Relaxed structures: I4/mmm In(101) on P-6m2 NbN(10-10)

7 cells of In(101) on 8 of NbN(10-10), with [1-3-1] along [0001]; the film is strained by +1.5% and +0.1% in the plane and −1.1% along its normal. The learned potential PET-MAD placed the film on the substrate, for up to three pairs of terminations. DFT then relaxed up to 6 Å on each side of the interface, with the rest of the substrate held and the rest of the film rigid, and the same atoms of each slab alone.

The interface (In35N40Nb40), relaxed in r2SCAN+rVV10:
115
Lattice="-5.7455 0 0 -2.8728 -11.7922 0 0 0 38.4" pbc="T T F"
Nb -5.746 -8.846 7.218
Nb -2.873 -8.846 7.218
Nb -5.746 -5.898 7.218
Nb -2.873 -5.898 7.218
Nb -5.746 -2.95 7.218
Nb -2.873 -2.95 7.218
Nb -2.873 -0.002 7.218
Nb 0 -0.002 7.218
N -7.184 -10.322 8.06
N -4.311 -10.322 8.06
N -7.184 -7.373 8.06
N -4.311 -7.373 8.06
N -4.311 -4.425 8.06
N -1.439 -4.425 8.06
N -4.311 -1.477 8.06
N -1.439 -1.477 8.06
Nb -5.747 -10.319 9.744
Nb -2.874 -10.319 9.744
Nb -5.747 -7.371 9.744
Nb -2.874 -7.371 9.744
Nb -5.747 -4.423 9.744
Nb -2.874 -4.423 9.744
Nb -5.747 -1.475 9.744
Nb -2.874 -1.475 9.744
N -7.185 -8.845 10.605
N -4.312 -8.845 10.605
N -4.312 -5.897 10.605
N -1.439 -5.897 10.605
N -4.312 -2.949 10.605
N -1.439 -2.949 10.605
N -4.312 -0.001 10.605
N -1.439 -0.001 10.605
Nb -5.745 -8.844 12.309
Nb -2.873 -8.844 12.309
Nb -5.745 -5.896 12.309
Nb -2.873 -5.896 12.309
Nb -5.745 -2.948 12.309
Nb -2.873 -2.948 12.309
Nb -2.873 0 12.309
Nb 0 0 12.309
N -7.182 -10.318 13.16
N -4.309 -10.318 13.16
N -7.182 -7.37 13.16
N -4.309 -7.37 13.16
N -4.309 -4.422 13.16
N -1.436 -4.422 13.16
N -4.309 -1.474 13.16
N -1.436 -1.474 13.16
Nb -5.744 -10.318 14.864
Nb -2.873 -10.319 14.864
Nb -5.745 -7.37 14.866
Nb -2.873 -7.37 14.866
Nb -5.745 -4.422 14.868
Nb -2.872 -4.423 14.868
Nb -5.746 -1.475 14.866
Nb -2.872 -1.475 14.866
N -7.181 -8.844 15.71
N -4.309 -8.845 15.722
N -7.182 -5.897 15.719
N -4.309 -5.896 15.723
N -4.309 -2.948 15.721
N -1.436 -2.949 15.723
N -4.309 -0.001 15.711
N -1.436 0 15.721
Nb -8.609 -11.785 17.429
Nb -5.753 -11.787 17.429
Nb -5.753 -8.851 17.43
Nb -2.864 -8.849 17.429
Nb -5.748 -5.901 17.433
Nb -2.869 -5.901 17.432
Nb -5.743 -2.945 17.433
Nb -2.874 -2.947 17.432
N -7.18 -10.318 18.073
N -4.307 -10.32 18.119
N -7.181 -7.385 18.094
N -4.308 -7.363 18.117
N -4.309 -4.412 18.11
N -1.436 -4.435 18.106
N -4.308 -1.461 18.099
N -1.435 -1.483 18.114
In -4.275 -10.357 20.436
In -7.176 -8.448 20.438
In -4.295 -7.145 20.441
In -1.443 -5.029 20.441
In -4.311 -3.917 20.45
In -1.435 -1.78 20.439
In -4.309 -0.572 20.433
In -7.099 -10.514 23.227
In -4.225 -8.829 23.434
In -7.097 -7.126 23.398
In -4.213 -5.466 23.402
In -1.35 -3.762 23.431
In -4.213 -2.109 23.391
In -1.359 -0.396 23.45
In -3.228 -10.542 26.087
In -6.101 -8.857 26.087
In -3.228 -7.172 26.087
In -6.101 -5.488 26.087
In -3.228 -3.803 26.087
In -6.101 -2.119 26.087
In -3.228 -0.434 26.087
In -5.155 -10.531 28.681
In -2.282 -8.846 28.681
In -5.155 -7.161 28.681
In -2.282 -5.477 28.681
In -5.155 -3.792 28.681
In -2.282 -2.108 28.681
In -5.155 -0.423 28.681
In -7.083 -10.511 31.368
In -4.21 -8.826 31.368
In -7.083 -7.142 31.368
In -4.21 -5.457 31.368
In -1.338 -3.772 31.368
In -4.21 -2.088 31.368
In -1.338 -0.403 31.368

The strained slab of I4/mmm In(101) alone (In35), relaxed in r2SCAN+rVV10:
35
Lattice="-5.7455 0 0 -2.8728 -11.7922 0 0 0 24" pbc="T T F"
In -5.104 -10.489 6.611
In -2.229 -8.805 6.609
In -5.1 -7.12 6.609
In -2.226 -5.435 6.61
In -5.101 -3.751 6.61
In -2.23 -2.066 6.609
In -5.104 -0.382 6.612
In -7.075 -10.483 9.341
In -4.199 -8.8 9.341
In -7.069 -7.115 9.341
In -4.193 -5.431 9.341
In -1.321 -3.745 9.341
In -4.197 -2.061 9.341
In -1.329 -0.377 9.341
In -3.256 -10.495 11.99
In -6.129 -8.811 11.99
In -3.256 -7.126 11.99
In -6.129 -5.441 11.99
In -3.256 -3.757 11.99
In -6.129 -2.072 11.99
In -3.256 -0.388 11.99
In -5.183 -10.484 14.584
In -2.31 -8.8 14.584
In -5.183 -7.115 14.584
In -2.31 -5.431 14.584
In -5.183 -3.746 14.584
In -2.31 -2.061 14.584
In -5.183 -0.377 14.584
In -7.111 -10.465 17.271
In -4.238 -8.78 17.271
In -7.111 -7.095 17.271
In -4.238 -5.411 17.271
In -1.366 -3.726 17.271
In -4.238 -2.042 17.271
In -1.366 -0.357 17.271
